Relaxed surfaces of Sr7Ni2Pd15 (P-3m1)

Miller indices refer to the conventional cell with roughly a = 5.5 Å, c = 17.6 Å. A slab's termination, or an adsorbate's site, needn't be the most stable one. Unless it was free, the lattice is the bulk crystal's, which may come from another functional.

A (0001) slab (8 Ni, 60 Pd and 28 Sr atoms), relaxed in r2SCAN:
96
Lattice="5.5204 0 0 0 9.5617 0 0 0 50.7208" pbc="T T F"
Pd 0 9.523 7.824
Sr 2.76 1.447 8.15
Sr 0 6.455 8.254
Pd 0 1.61 9.975
Pd 1.388 3.997 9.971
Pd 4.132 3.997 9.971
Pd 2.76 6.353 10.009
Pd 1.385 8.748 10.023
Pd 4.135 8.748 10.023
Sr 2.76 1.608 11.633
Sr 0 6.36 11.675
Pd 0 3.185 12.236
Pd 2.76 7.967 12.269
Sr 0 0.002 12.915
Sr 2.76 4.777 12.905
Pd 2.76 0 14.543
Pd 1.381 2.392 14.534
Pd 4.139 2.392 14.534
Pd 0 4.78 14.539
Pd 1.381 7.168 14.551
Pd 4.14 7.168 14.551
Ni 2.76 1.595 16.505
Ni 0 3.187 16.549
Sr 2.76 4.78 16.514
Ni 0 6.366 16.515
Sr 0 9.56 16.516
Ni 2.76 7.969 16.554
Pd 2.76 0.002 18.518
Pd 1.381 2.389 18.516
Pd 4.139 2.389 18.516
Pd 0 4.78 18.52
Pd 1.379 7.169 18.519
Pd 4.141 7.169 18.519
Sr 2.76 4.78 20.117
Sr 0 9.56 20.117
Pd 2.76 1.594 20.816
Pd 0 6.373 20.818
Sr 0 3.186 21.393
Sr 2.76 7.967 21.393
Pd 1.378 0.795 23.08
Pd 4.143 0.795 23.08
Pd 2.76 3.189 23.081
Pd 1.383 5.575 23.082
Pd 4.138 5.575 23.082
Pd 0 7.971 23.081
Sr 0 3.187 24.789
Sr 2.76 7.968 24.79
Pd 0 0 25.36
Pd 2.76 4.78 25.361
Sr 2.76 1.594 25.931
Sr 0 6.374 25.931
Pd 0 1.591 27.64
Pd 1.383 3.986 27.64
Pd 4.138 3.986 27.64
Pd 2.76 6.372 27.64
Pd 1.378 8.767 27.639
Pd 4.143 8.767 27.639
Sr 2.76 1.595 29.328
Sr 0 6.376 29.327
Pd 0 3.187 29.905
Pd 2.76 7.969 29.902
Sr 0 0 30.604
Sr 2.76 4.782 30.604
Pd 2.76 0.001 32.201
Pd 1.379 2.391 32.205
Pd 4.142 2.391 32.205
Pd 0 4.779 32.203
Pd 1.381 7.173 32.202
Pd 4.14 7.173 32.202
Sr 0 0.001 34.207
Ni 2.76 1.593 34.172
Ni 0 3.185 34.216
Sr 2.76 4.782 34.205
Ni 0 6.373 34.166
Ni 2.76 7.976 34.206
Pd 2.76 0.001 36.182
Pd 1.379 2.388 36.187
Pd 4.141 2.388 36.187
Pd 0 4.781 36.178
Pd 1.379 7.175 36.169
Pd 4.141 7.175 36.169
Sr 0 0.004 37.816
Sr 2.76 4.779 37.806
Pd 2.76 1.596 38.485
Pd 0 6.375 38.451
Sr 2.76 7.983 39.046
Sr 0 3.173 39.088
Pd 1.372 0.785 40.749
Pd 4.148 0.785 40.749
Pd 2.76 3.171 40.746
Pd 1.375 5.594 40.698
Pd 4.146 5.594 40.698
Pd 0 7.989 40.711
Sr 2.76 7.888 42.467
Sr 0 3.336 42.571
Pd 2.76 4.82 42.897

A (0001) slab (4 Ni, 30 Pd and 14 Sr atoms, net moment 0.1 μB), relaxed in r2SCAN with the first 35 atoms held:
48
Lattice="5.5204 0 0 -2.7602 4.7808 0 0 0 50.0225" pbc="T T F"
Pd 0 0 12.243
Sr 2.76 1.594 12.815
Pd 0 1.59 14.522
Pd -1.383 3.986 14.522
Pd 1.383 3.986 14.522
Sr 2.76 1.594 16.211
Pd 0 3.187 16.785
Sr 0 0 17.483
Pd -1.378 2.391 19.085
Pd 1.378 2.391 19.085
Pd 0 4.779 19.085
Ni 2.76 1.594 21.048
Sr 0 0 21.073
Ni 0 3.187 21.098
Pd 2.76 0.002 23.06
Pd 1.382 2.389 23.06
Pd 4.139 2.389 23.06
Sr 0 0 24.662
Pd 2.76 1.594 25.36
Sr 0 3.187 25.935
Pd 1.377 0.795 27.623
Pd 4.143 0.795 27.623
Pd 2.76 3.191 27.623
Sr 0 3.187 29.331
Pd 0 0 29.903
Sr 2.76 1.594 30.475
Pd 0 1.59 32.183
Pd -1.383 3.986 32.183
Pd 1.383 3.986 32.183
Sr 2.76 1.594 33.871
Pd 0 3.187 34.445
Sr 0 0 35.144
Pd -1.378 2.391 36.746
Pd 1.378 2.391 36.746
Pd 0 4.779 36.746
Pd 2.76 1.594 7.819
Sr 0 3.187 8.074
Pd 1.371 0.791 9.983
Pd 4.15 0.791 9.983
Pd 2.76 3.198 9.983
Sr 0 3.187 11.616
Sr 0 0 38.716
Ni 2.76 1.594 38.723
Ni 0 3.187 38.756
Pd 2.76 0.003 40.718
Pd 1.382 2.389 40.718
Pd 4.138 2.389 40.718
Sr 0 0 42.282
